Relaxed point defects in ZnCdTeSe (R3m)

Each is one defect in a periodic cell, named by the atoms that it adds and removes. Nearby atoms may have rearranged, and its site needn't be the most stable one. Unless it was free, the lattice is the bulk crystal's, which may come from another functional.

Zn in place of one Te atom (Cd12Se12Te11Zn13, charge -2), relaxed in r2SCAN+rVV10:
48
Lattice="-8.5545 2.4695 -7.1312 -2.1386 -8.6432 -7.1312 -10.6932 1.2347 7.1312" pbc="T T T"
Cd -8.095 -6.952 -11.132
Cd -10.068 -3.543 -11.135
Te -12.407 -4.828 -9.754
Zn -8.797 -5.078 -9.412
Zn -17.108 -4.988 -7.242
Zn -12.791 -4.968 -7.126
Zn -8.629 -4.99 -7.109
Zn -10.666 -1.205 -7.131
Se -17.133 -2.487 -6.701
Se -14.959 -6.175 -6.46
Se -12.86 -2.457 -6.482
Se -6.388 -6.208 -6.395
Se -8.574 -2.431 -6.4
Se -10.671 1.246 -6.406
Se -10.765 -6.219 -6.251
Cd -17.98 -2.977 -4.224
Cd -4.361 -2.517 -3.918
Cd -6.143 -6.306 -3.778
Cd -14.942 -6.15 -3.778
Cd -13.11 -2.501 -3.845
Cd -8.533 -2.172 -3.784
Cd -15.132 0.998 -3.844
Cd -10.581 1.296 -3.75
Cd -10.512 -6.079 -3.632
Te -15.388 -3.618 -2.785
Te -17.242 -0.407 -2.786
Te -8.404 -7.586 -2.733
Te -6.52 -3.764 -2.711
Te -10.766 -3.496 -2.738
Te -12.789 0.018 -2.665
Te -2.205 -3.641 -2.632
Te -4.255 -0.089 -2.628
Te -8.241 0.306 -2.628
Zn -15.042 -3.732 -0.16
Zn -17.173 -0.05 -0.158
Zn -10.738 -3.686 -0.118
Zn -6.39 -3.681 -0.087
Zn -12.826 0.004 -0.02
Zn -4.235 0.014 0.004
Zn -8.564 0.05 -0.001
Se -12.897 -4.894 0.514
Se -17.105 2.388 0.515
Se -14.988 -1.247 0.583
Se -6.417 -1.253 0.653
Se -10.693 -1.228 0.666
Cd -10.656 -1.224 3.347
Te -10.623 1.272 4.493
Zn -10.688 1.236 7.115

Zn in place of one Te atom (Cd12Se12Te11Zn13, charge +1, atomic moments summing to 0.5 μB), relaxed in r2SCAN+rVV10:
48
Lattice="-8.5545 2.4695 -7.1312 -2.1386 -8.6432 -7.1312 -10.6932 1.2347 7.1312" pbc="T T T"
Cd -8.479 -6.863 -10.991
Cd -10.03 -4.289 -10.921
Te -12.54 -4.95 -9.831
Zn -8.666 -2.862 -9.073
Zn -17.103 -4.947 -7.198
Zn -12.811 -4.942 -7.197
Zn -10.879 -1.136 -7.238
Zn -8.528 -4.988 -6.671
Se -14.924 -6.154 -6.492
Se -10.65 -6.183 -6.477
Se -6.408 -6.209 -6.496
Se -12.892 -2.487 -6.503
Se -8.556 -2.489 -6.527
Se -10.702 1.255 -6.525
Se -17.163 -2.518 -6.44
Cd -13.078 -2.502 -3.875
Cd -4.417 -2.373 -3.876
Cd -14.994 1.176 -3.947
Cd -10.759 1.194 -3.878
Cd -6.212 -6.266 -3.841
Cd -14.919 -6.148 -3.833
Cd -10.576 -6.128 -3.802
Cd -17.802 -3.084 -3.819
Cd -8.565 -2.333 -3.717
Te -8.453 -7.49 -2.702
Te -6.468 -3.778 -2.673
Te -2.236 -3.837 -2.739
Te -10.804 -3.61 -2.708
Te -17.128 -0.27 -2.728
Te -4.365 0.11 -2.719
Te -8.422 0.219 -2.722
Te -15.273 -3.668 -2.649
Te -12.876 -0.027 -2.647
Zn -12.774 -7.393 -0.07
Zn -10.689 -3.745 -0.064
Zn -4.298 -0.05 -0.101
Zn -16.933 0.04 -0.085
Zn -8.544 -0.029 -0.083
Zn -6.488 -3.766 -0.021
Zn -14.912 -3.733 -0.023
Zn -12.759 0.029 -0.003
Se -14.895 -1.255 0.646
Se -6.434 -1.286 0.577
Se -10.658 -1.247 0.638
Se -17.083 2.441 0.604
Se -12.785 -4.973 0.718
Cd -10.702 -1.251 3.305
Te -10.637 1.233 4.444

Zn in place of one Te atom (Cd12Se12Te11Zn13, charge -1, atomic moments summing to 0.5 μB), loosely relaxed in r2SCAN+rVV10:
48
Lattice="-8.5545 2.4695 -7.1312 -2.1386 -8.6432 -7.1312 -10.6932 1.2347 7.1312" pbc="T T T"
Cd -8.256 -6.962 -11.177
Cd -10.158 -3.68 -11.178
Te -12.42 -4.887 -9.766
Zn -8.853 -5.113 -9.326
Zn -17.088 -4.958 -7.26
Zn -10.663 -1.237 -7.166
Zn -12.776 -4.966 -7.114
Zn -8.616 -4.972 -7.034
Se -17.135 -2.487 -6.628
Se -14.947 -6.164 -6.479
Se -12.854 -2.464 -6.496
Se -10.692 1.233 -6.476
Se -6.378 -6.2 -6.385
Se -8.557 -2.416 -6.388
Se -10.754 -6.206 -6.232
Cd -17.924 -2.953 -4.109
Cd -13.104 -2.506 -3.863
Cd -4.31 -2.49 -3.874
Cd -15.137 1.007 -3.861
Cd -6.131 -6.275 -3.767
Cd -14.928 -6.15 -3.807
Cd -8.497 -2.175 -3.768
Cd -10.648 1.255 -3.823
Cd -10.502 -6.069 -3.608
Te -15.368 -3.638 -2.756
Te -17.244 -0.396 -2.761
Te -8.389 -7.576 -2.738
Te -6.483 -3.744 -2.694
Te -2.152 -3.727 -2.679
Te -10.75 -3.484 -2.74
Te -12.819 0.003 -2.667
Te -4.303 -0.006 -2.672
Te -8.295 0.328 -2.634
Zn -15.041 -3.707 -0.115
Zn -10.697 -3.671 -0.129
Zn -6.403 -3.687 -0.076
Zn -17.146 -0.059 -0.124
Zn -12.815 0.012 -0.02
Zn -4.264 0.03 -0.025
Zn -8.556 0.07 0.016
Se -12.863 -4.901 0.487
Se -17.095 2.417 0.488
Se -14.97 -1.236 0.614
Se -6.425 -1.245 0.64
Se -10.678 -1.217 0.651
Cd -10.641 -1.22 3.322
Te -10.627 1.265 4.471
Zn -10.7 1.226 7.078

One interstitial Zn atom (Cd23Se23Te23Zn24, charge +2), relaxed in r2SCAN+rVV10:
93
Lattice="0 2.4695 14.2623 12.8318 -2.4695 7.1312 10.6932 11.1127 0" pbc="T T T"
Se 6.431 6.176 0.608
Cd 4.268 2.448 3.268
Cd 8.554 2.438 3.274
Cd 10.752 6.165 3.28
Cd 12.873 9.854 3.261
Cd 6.417 6.171 3.362
Te 8.592 4.925 4.445
Te 2.131 1.211 4.462
Te 6.406 1.22 4.469
Te 10.698 1.215 4.474
Te 4.249 4.922 4.459
Te 12.88 4.895 4.48
Te 10.716 8.634 4.469
Te 15.015 8.625 4.485
Zn 2.168 1.233 7.073
Zn 6.423 1.213 7.077
Zn 10.7 1.234 7.089
Zn 14.982 1.222 7.115
Zn 4.273 4.943 7.082
Zn 8.586 4.95 7.066
Zn 12.829 4.955 7.106
Zn 10.708 8.632 7.079
Zn 14.965 8.65 7.109
Zn 19.262 8.662 7.12
Zn 16.993 5.003 7.187
Se 6.429 3.712 7.691
Se 10.703 3.711 7.743
Se 8.559 7.411 7.745
Se 10.693 11.109 7.694
Se 8.563 0.007 7.766
Se 12.844 0.004 7.763
Se 14.951 3.693 7.779
Se 12.835 7.409 7.756
Se 17.111 7.432 7.779
Se 21.416 7.442 7.781
Se 14.975 11.11 7.767
Cd 6.387 3.519 10.269
Cd 8.653 7.349 10.348
Cd 10.833 11.196 10.27
Cd 8.538 0.039 10.393
Cd 12.828 -0.022 10.386
Cd 2.071 3.677 10.366
Cd 10.712 3.7 10.361
Cd 14.938 3.702 10.406
Cd 12.838 7.39 10.374
Cd 17.098 7.44 10.406
Cd 21.42 7.416 10.408
Cd 14.938 11.129 10.399
Te 12.814 2.444 11.606
Te 4.238 2.501 11.605
Te 8.552 2.521 11.601
Te 6.421 6.098 11.606
Te 10.723 6.149 11.632
Te 14.974 6.172 11.599
Te 19.25 6.202 11.587
Te 8.614 9.899 11.617
Te 12.801 9.853 11.597
Te 17.094 9.907 11.602
Te 21.359 9.889 11.589
Zn 6.421 8.632 12.318
Zn 4.301 2.45 14.229
Zn 0.041 2.489 14.249
Zn 8.569 2.457 14.227
Zn 12.844 2.465 14.221
Zn 14.973 6.153 14.208
Zn 19.257 6.171 14.206
Zn 12.851 9.911 14.217
Zn 17.138 9.898 14.215
Zn 21.386 9.885 14.196
Zn 6.432 6.037 14.306
Zn 10.721 6.177 14.252
Zn 8.696 9.957 14.315
Se 14.99 8.643 14.827
Se 6.434 1.235 14.88
Se 10.697 1.228 14.876
Se 14.977 1.231 14.88
Se 4.281 4.915 14.904
Se 8.587 4.922 14.909
Se 12.844 4.933 14.889
Se 17.123 4.939 14.879
Se 10.742 8.644 14.912
Se 19.256 8.633 14.881
Se 12.859 12.348 14.893
Cd 14.831 8.73 17.405
Cd 6.427 1.241 17.496
Cd 10.667 1.234 17.492
Cd 12.828 4.907 17.504
Cd 17.015 4.865 17.48
Cd 19.245 8.729 17.484
Te 17.049 7.417 18.746
Te 12.774 -0.022 18.751
Te 14.943 3.662 18.76
Te 19.239 11.126 18.764

One interstitial Cd atom (Cd24Se23Te23Zn23, charge +2), relaxed in r2SCAN+rVV10:
93
Lattice="0 2.4695 14.2623 12.8318 -2.4695 7.1312 10.6932 11.1127 0" pbc="T T T"
Zn 0.141 0.07 0.042
Se 6.417 6.155 0.652
Cd 8.573 2.45 3.243
Cd 4.301 2.429 3.266
Cd 6.424 6.135 3.271
Cd 10.711 6.136 3.289
Cd 12.845 9.843 3.272
Te 4.278 4.898 4.442
Te 2.15 1.2 4.467
Te 6.454 1.225 4.504
Te 10.694 1.243 4.527
Te 8.56 4.909 4.466
Te 12.845 4.914 4.502
Te 10.721 8.606 4.492
Te 14.981 8.584 4.483
Zn 4.313 4.945 7.046
Zn 2.151 1.209 7.078
Zn 15.007 1.226 7.123
Zn 6.408 1.251 7.134
Zn 10.702 1.257 7.143
Zn 8.57 4.904 7.071
Zn 12.851 4.923 7.121
Zn 17.108 4.925 7.138
Zn 10.731 8.634 7.109
Zn 14.979 8.647 7.109
Zn 19.139 8.713 7.182
Se 8.561 7.393 7.693
Se 8.555 0.023 7.8
Se 12.854 0.021 7.792
Se 6.425 3.707 7.772
Se 10.707 3.709 7.785
Se 14.986 3.687 7.78
Se 12.853 7.399 7.763
Se 17.097 7.398 7.79
Se 10.695 11.106 7.771
Se 14.977 11.104 7.753
Se 21.406 7.41 7.879
Cd 2.379 3.854 10.219
Cd 8.521 7.095 10.254
Cd 8.531 0.012 10.424
Cd 12.849 -0.017 10.42
Cd 6.39 3.696 10.406
Cd 10.703 3.722 10.409
Cd 14.964 3.663 10.401
Cd 12.849 7.387 10.375
Cd 17.077 7.409 10.413
Cd 10.759 11.056 10.381
Cd 14.965 11.065 10.369
Cd 21.367 7.4 10.617
Te 4.248 2.422 11.586
Te 8.55 2.489 11.601
Te 12.815 2.452 11.613
Te 14.958 6.135 11.606
Te 19.188 6.128 11.621
Te 6.354 6.171 11.632
Te 10.704 6.198 11.626
Te 8.559 9.666 11.589
Te 12.848 9.842 11.631
Te 17.1 9.868 11.62
Te 21.376 9.917 11.64
Zn 4.297 2.505 14.2
Zn 8.588 2.488 14.21
Zn 12.821 2.481 14.221
Zn 14.978 6.152 14.214
Zn 19.224 6.16 14.237
Zn 12.869 9.879 14.242
Zn 17.102 9.854 14.236
Zn 6.448 6.163 14.258
Zn 10.707 6.173 14.257
Zn 8.575 9.749 14.32
Zn 21.387 9.877 14.252
Se 6.427 1.238 14.811
Se 14.98 1.231 14.795
Se 10.698 1.229 14.915
Se 4.305 4.935 14.899
Se 8.576 4.936 14.89
Se 12.831 4.935 14.894
Se 17.106 4.923 14.899
Se 10.733 8.634 14.927
Se 14.98 8.621 14.896
Se 19.251 8.634 14.906
Se 12.884 12.344 14.908
Cd 6.156 1.372 17.367
Cd 10.693 1.301 17.526
Cd 12.806 4.937 17.509
Cd 17.065 4.941 17.516
Cd 14.966 8.592 17.51
Cd 19.189 8.585 17.516
Te 13.007 0.08 18.711
Te 19.074 11.194 18.716
Te 14.931 3.702 18.758
Te 17.095 7.387 18.782
Cd 21.387 9.868 19.462

One Zn vacancy (Cd23Se23Te23Zn22, charge -2), relaxed in r2SCAN+rVV10:
91
Lattice="0 2.4695 14.2623 12.8318 -2.4695 7.1312 10.6932 11.1127 0" pbc="T T T"
Se 6.352 6.12 0.639
Cd 4.236 2.456 3.225
Cd 10.689 6.22 3.231
Cd 12.855 9.865 3.171
Cd 8.556 2.463 3.255
Cd 6.386 6.165 3.267
Te 2.096 1.217 4.444
Te 10.662 1.192 4.461
Te 6.393 1.25 4.468
Te 4.245 4.919 4.486
Te 8.557 4.946 4.459
Te 12.814 4.953 4.469
Te 10.685 8.692 4.453
Te 14.97 8.659 4.486
Zn 2.134 1.242 7.068
Zn 6.457 1.225 7.099
Zn 10.78 1.316 7.097
Zn 14.888 1.308 7.1
Zn 4.262 4.914 7.117
Zn 8.549 4.979 7.09
Zn 12.824 4.99 7.095
Zn 17.089 4.964 7.106
Zn 19.234 8.557 7.127
Zn 10.687 8.694 7.076
Zn 14.952 8.664 7.101
Se 8.579 0.005 7.734
Se 12.829 0.16 7.738
Se 21.259 7.344 7.743
Se 6.425 3.71 7.76
Se 10.674 3.789 7.768
Se 14.961 3.778 7.775
Se 8.549 7.438 7.763
Se 12.809 7.447 7.769
Se 17.047 7.416 7.788
Se 10.696 11.142 7.809
Se 14.973 11.135 7.771
Cd 12.824 0.03 10.306
Cd 21.348 7.397 10.313
Cd 8.569 -0.008 10.355
Cd 6.406 3.696 10.393
Cd 10.69 3.706 10.398
Cd 14.944 3.716 10.401
Cd 8.553 7.443 10.395
Cd 12.811 7.443 10.4
Cd 17.1 7.416 10.415
Cd 14.945 11.139 10.414
Cd 1.931 3.589 10.456
Cd 10.681 11.351 10.459
Te 4.242 2.511 11.592
Te 8.549 2.453 11.614
Te 12.821 2.462 11.629
Te 6.42 6.173 11.607
Te 10.683 6.182 11.618
Te 14.945 6.188 11.62
Te 19.236 6.169 11.618
Te 8.592 9.897 11.609
Te 12.782 9.903 11.597
Te 17.106 9.9 11.604
Te 21.401 9.866 11.576
Zn 4.298 2.37 14.234
Zn 8.611 2.457 14.25
Zn 12.845 2.479 14.242
Zn 6.364 6.125 14.245
Zn 14.982 6.158 14.249
Zn 19.234 6.173 14.232
Zn 12.932 9.923 14.236
Zn 17.146 9.874 14.231
Zn 21.412 9.893 14.198
Zn 10.696 6.232 14.25
Zn 8.436 9.922 14.252
Se 6.49 1.222 14.899
Se 10.734 1.231 14.943
Se 14.962 1.225 14.94
Se 4.238 4.913 14.865
Se 8.56 4.943 14.887
Se 17.114 4.917 14.91
Se 12.831 4.954 14.92
Se 15.03 8.601 14.904
Se 19.273 8.642 14.908
Se 10.688 8.682 14.87
Se 12.964 12.277 14.865
Cd 6.432 1.235 17.527
Cd 17.089 4.919 17.542
Cd 14.976 8.655 17.534
Cd 10.882 1.116 17.595
Cd 12.816 4.924 17.562
Cd 19.272 8.668 17.552
Te 14.966 3.662 18.728
Te 17.116 7.403 18.738
Te 19.272 11.15 18.744
Te 12.825 0.005 19.146
